Relaxed structures: I41/amd Sn(101) on Immm V3B4(001)

4 cells of Sn(101) on 9 of V3B4(001), with [1-1-1] along [100]; the film is strained by +4.3% and −0.3% in the plane and −1.7% along its normal. The learned potential PET-MAD placed the film on the substrate, for up to three pairs of terminations. DFT then relaxed up to 6 Å on each side of the interface, with the rest of the substrate held and the rest of the film rigid, and the same atoms of each slab alone.

The interface (B72Sn40V54), relaxed in r2SCAN+rVV10:
166
Lattice="-8.9014 0 0 -2.9671 -9.0656 0 0 0 38.4" pbc="T T F"
V -8.9 -7.556 6.936
V -5.933 -7.556 6.936
V -2.966 -7.556 6.936
V -8.901 -4.535 6.936
V -5.933 -4.535 6.936
V -2.966 -4.535 6.936
V -8.901 -1.513 6.936
V -5.933 -1.513 6.936
V -2.966 -1.513 6.936
B -10.383 -6.049 7.454
B -7.416 -6.049 7.454
B -4.449 -6.049 7.454
B -7.416 -3.027 7.454
B -4.449 -3.027 7.454
B -1.482 -3.027 7.454
B -7.416 -0.005 7.454
B -4.449 -0.005 7.454
B -1.482 -0.005 7.454
B -8.901 -6.045 8.421
B -5.934 -6.045 8.421
B -2.967 -6.045 8.421
B -8.901 -3.023 8.421
B -5.934 -3.023 8.421
B -2.967 -3.023 8.421
B -5.934 -0.001 8.421
B -2.967 -0.001 8.421
B 0 -0.001 8.421
V -10.385 -7.555 9.321
V -7.418 -7.555 9.321
V -4.451 -7.555 9.321
V -7.418 -4.533 9.321
V -4.451 -4.533 9.321
V -1.484 -4.533 9.321
V -7.418 -1.512 9.321
V -4.451 -1.512 9.321
V -1.484 -1.512 9.321
B -8.902 -6.045 10.152
B -5.935 -6.045 10.152
B -2.968 -6.045 10.152
B -8.902 -3.023 10.152
B -5.935 -3.023 10.152
B -2.968 -3.023 10.152
B -5.935 -0.002 10.152
B -2.968 -0.002 10.152
B -0.001 -0.002 10.152
B -10.385 -6.044 11.084
B -7.418 -6.044 11.084
B -4.451 -6.044 11.084
B -7.418 -3.022 11.084
B -4.451 -3.022 11.084
B -1.484 -3.022 11.084
B -7.418 0 11.084
B -4.451 0 11.084
B -1.484 0 11.084
V -8.901 -7.555 11.754
V -5.934 -7.555 11.754
V -2.967 -7.555 11.754
V -8.901 -4.533 11.754
V -5.934 -4.533 11.754
V -2.967 -4.533 11.754
V -8.901 -1.511 11.754
V -5.934 -1.511 11.754
V -2.967 -1.511 11.754
V -10.385 -6.044 13.394
V -7.418 -6.044 13.394
V -4.451 -6.044 13.394
V -7.418 -3.022 13.394
V -4.451 -3.022 13.394
V -1.484 -3.022 13.394
V -7.418 0 13.394
V -4.451 0 13.394
V -1.484 0 13.394
B -8.901 -7.555 14.061
B -5.935 -7.555 14.062
B -2.967 -7.555 14.061
B -8.902 -4.533 14.063
B -5.935 -4.532 14.062
B -2.967 -4.532 14.063
B -8.902 -1.512 14.063
B -5.934 -1.512 14.062
B -2.967 -1.511 14.063
B -10.385 -7.556 14.994
B -7.418 -7.555 14.996
B -4.451 -7.555 14.996
B -7.418 -4.534 14.997
B -4.452 -4.534 14.996
B -1.483 -4.533 14.997
B -7.417 -1.512 14.997
B -4.451 -1.512 14.997
B -1.484 -1.512 14.998
V -8.901 -0.001 15.85
V -8.901 -6.044 15.851
V -5.934 -6.044 15.855
V -2.968 -6.046 15.85
V -8.901 -3.025 15.851
V -5.935 -3.023 15.851
V -2.968 -3.021 15.852
V -5.933 -0.003 15.853
V -2.968 -0.001 15.852
B -10.388 -7.557 16.73
B -7.418 -7.555 16.738
B -4.448 -7.558 16.734
B -10.384 -4.535 16.74
B -7.419 -4.534 16.741
B -4.452 -4.54 16.735
B -7.417 -1.508 16.736
B -4.45 -1.512 16.74
B -1.484 -1.51 16.742
B -8.895 -7.559 17.625
B -5.94 -7.554 17.627
B -8.902 -4.54 17.628
B -5.938 -4.535 17.627
B -2.966 -4.537 17.628
B -8.904 -1.514 17.626
B -5.93 -1.51 17.626
B -2.967 -1.508 17.623
B -2.967 -7.557 17.658
V -10.377 -9.054 18.301
V -7.408 -9.058 18.33
V -4.465 -9.053 18.313
V -10.371 -6.062 18.299
V -7.427 -6.051 18.33
V -4.461 -6.059 18.304
V -7.426 -3.015 18.303
V -4.443 -3.035 18.299
V -1.485 -3.029 18.323
Sn -5.741 -7.556 20.308
Sn -9.099 -7.549 20.288
Sn -2.959 -4.891 20.27
Sn -5.905 -4.511 20.302
Sn -8.909 -4.412 20.31
Sn -2.952 -1.641 20.269
Sn -5.941 -1.521 20.281
Sn -8.901 -1.192 20.258
Sn -7.584 -1.706 22.945
Sn -6.618 -6.305 22.963
Sn -8.59 -8.534 23.12
Sn -2.509 -6.076 23.071
Sn -3.265 -1.389 23.137
Sn -8.955 -4.377 23.333
Sn -4.659 -4.056 23.308
Sn -3.807 -8.724 23.523
Sn -9.954 -7.32 25.507
Sn -5.503 -7.32 25.507
Sn -6.245 -2.787 25.507
Sn -1.794 -2.787 25.507
Sn -7.757 -5.34 26.226
Sn -3.306 -5.34 26.226
Sn -8.498 -0.808 26.226
Sn -4.048 -0.808 26.226
Sn -8.718 -8.419 28.368
Sn -4.267 -8.419 28.368
Sn -9.46 -3.886 28.368
Sn -5.009 -3.886 28.368
Sn -6.551 -6.415 28.917
Sn -2.1 -6.415 28.917
Sn -7.293 -1.882 28.917
Sn -2.842 -1.882 28.917
Sn -8.263 -4.923 31.007
Sn -3.812 -4.923 31.007
Sn -9.005 -0.39 31.007
Sn -4.554 -0.39 31.007
Sn -9.709 -7.534 31.451
Sn -5.259 -7.534 31.451
Sn -6 -3.001 31.451
Sn -1.55 -3.001 31.451

The strained slab of I41/amd Sn(101) alone (Sn40), relaxed in r2SCAN+rVV10:
40
Lattice="-8.9014 0 0 -2.9671 -9.0656 0 0 0 25.6" pbc="T T F"
Sn -7.999 -5.325 7.302
Sn -3.548 -5.325 7.302
Sn -8.741 -0.793 7.302
Sn -4.29 -0.793 7.302
Sn -9.449 -7.967 7.817
Sn -4.999 -7.967 7.817
Sn -5.74 -3.434 7.817
Sn -1.29 -3.434 7.817
Sn -6.665 -6.408 9.746
Sn -2.215 -6.408 9.746
Sn -7.407 -1.875 9.746
Sn -2.957 -1.875 9.746
Sn -8.242 -8.938 10.425
Sn -3.791 -8.938 10.425
Sn -8.983 -4.405 10.425
Sn -4.533 -4.405 10.425
Sn -9.951 -7.377 12.455
Sn -5.5 -7.377 12.455
Sn -6.242 -2.844 12.455
Sn -1.792 -2.844 12.455
Sn -7.754 -5.397 13.175
Sn -3.303 -5.397 13.175
Sn -8.496 -0.865 13.175
Sn -4.045 -0.865 13.175
Sn -8.715 -8.476 15.316
Sn -4.265 -8.476 15.316
Sn -9.457 -3.943 15.316
Sn -5.007 -3.943 15.316
Sn -10.999 -6.472 15.866
Sn -6.548 -6.472 15.866
Sn -7.29 -1.939 15.866
Sn -2.84 -1.939 15.866
Sn -8.261 -4.98 17.956
Sn -3.81 -4.98 17.956
Sn -9.002 -0.447 17.956
Sn -4.552 -0.447 17.956
Sn -9.707 -7.591 18.399
Sn -5.256 -7.591 18.399
Sn -5.998 -3.058 18.399
Sn -1.547 -3.058 18.399
